Relaxed structures: R-3 CaPtF6(01-12) on C2/c Nb2O5(100)

1 cell of CaPtF6(01-12) on 1 of Nb2O5(100), with [2-1-10] along [010]; the film is strained by −3.9% and −4.0% in the plane and +1.6% along its normal. The learned potential PET-MAD placed the film on the substrate, for up to three pairs of terminations. DFT then relaxed up to 6 Å on each side of the interface, with the rest of the substrate held and the rest of the film rigid, and the same atoms of each slab alone.

The interface (5 Ca, 30 F, 12 Nb, 30 O and 5 Pt atoms), relaxed in r2SCAN+rVV10:
82
Lattice="4.868 0 0 0 5.5447 0 0 0 50.4" pbc="T T F"
O 4.728 2.349 6.56
O 0.142 5.122 6.563
O 2.331 2.125 7.345
O 2.537 4.896 7.343
Nb 3.782 0.767 7.361
Nb 1.077 3.539 7.36
O 4.353 0.87 9.152
O 0.513 3.641 9.152
O 2.152 0.005 10.488
O 2.714 2.777 10.488
Nb 3.685 1.32 10.889
Nb 1.184 4.093 10.89
O 0.352 2.2 11.695
O 4.516 4.972 11.695
O 2.786 1.142 12.787
O 2.082 3.915 12.787
Nb 1.259 2.033 13.602
Nb 3.609 4.805 13.602
O 0.276 0.571 13.984
O 4.592 3.344 13.984
O 1.948 2.5 15.324
O 2.92 5.272 15.324
O 4.592 1.657 16.663
O 0.276 4.429 16.663
Nb 3.609 0.195 17.046
Nb 1.259 2.967 17.046
O 2.082 1.086 17.861
O 2.786 3.858 17.861
O 4.516 0.029 18.95
O 0.347 2.801 18.953
Nb 1.173 0.921 19.774
Nb 3.685 3.694 19.762
O 2.706 2.236 20.164
O 2.155 5.003 20.155
O 0.486 1.355 21.494
O 4.378 4.174 21.483
O 2.537 0.198 23.141
O 2.22 3.027 23.134
Nb 1.085 1.584 23.287
Nb 3.746 4.33 23.252
O 4.585 2.654 23.968
O 0.147 5.395 24.174
F 1.798 1.506 25.382
F 3.104 4.182 25.912
F 4.255 1.634 26.374
Ca 0.4 5.294 26.549
Pt 2.625 2.495 26.86
F 0.998 3.372 27.406
F 2.125 0.865 27.733
F 3.45 3.284 28.396
F 4.579 0.139 28.844
F 1.051 2.211 29.944
F 2.077 5.151 29.944
Pt 0.487 0.474 30.591
Ca 2.919 3.233 30.626
F 3.77 1.315 31.302
F 4.734 4.327 31.277
F 1.305 0.803 32.324
F 2.108 3.556 32.696
F 3.547 0.025 33.742
F 4.513 3.04 33.716
Ca 0.488 1.11 34.432
Pt 2.923 3.883 34.432
F 2.3 2.194 35.121
F 1.336 4.727 35.146
F 3.739 4.214 36.167
F 4.542 1.424 36.539
F 2.079 0.907 37.56
F 1.113 3.437 37.586
Pt 0.489 1.75 38.276
Ca 2.922 4.522 38.276
F 4.785 0.025 38.952
F 3.782 2.607 38.989
F 1.353 2.089 39.98
F 2.326 4.746 40.485
F 3.714 1.44 41.478
F 4.752 4.403 41.537
Ca 0.784 2.469 42.074
Pt 3.159 5.272 42.2
F 1.568 0.581 42.883
F 2.593 3.558 42.935
F 3.997 0.251 43.829

The strained slab of R-3 CaPtF6(01-12) alone (5 Ca, 30 F and 5 Pt atoms), relaxed in r2SCAN+rVV10:
40
Lattice="4.868 0 0 0 5.5447 0 0 0 32" pbc="T T F"
F 1.84 1.924 6.621
F 3.255 4.182 7.493
F 4.265 1.614 7.568
Pt 2.675 2.476 8.238
Ca 0.17 5.28 8.377
F 1.081 3.355 8.893
F 2.111 0.767 8.97
F 3.515 3.042 9.943
F 4.487 0.146 10.488
F 1.044 2.214 11.521
F 2.051 5.17 11.484
Ca 2.934 3.244 12.128
Pt 0.478 0.489 12.192
F 3.768 1.328 12.889
F 4.731 4.34 12.864
F 1.303 0.816 13.91
F 2.106 3.569 14.282
F 3.544 0.038 15.328
F 4.51 3.053 15.303
Ca 0.486 1.123 16.018
Pt 2.92 3.895 16.019
F 2.297 2.207 16.708
F 1.334 4.74 16.733
F 3.737 4.227 17.754
F 4.54 1.436 18.126
F 2.076 0.92 19.147
F 1.11 3.45 19.172
Pt 0.486 1.762 19.863
Ca 2.92 4.535 19.862
F 4.782 0.038 20.539
F 3.78 2.62 20.575
F 1.35 2.102 21.566
F 2.324 4.759 22.071
F 3.712 1.453 23.065
F 4.749 4.416 23.123
Ca 0.781 2.482 23.66
Pt 3.157 5.285 23.786
F 1.565 0.594 24.469
F 2.591 3.571 24.521
F 3.995 0.263 25.416
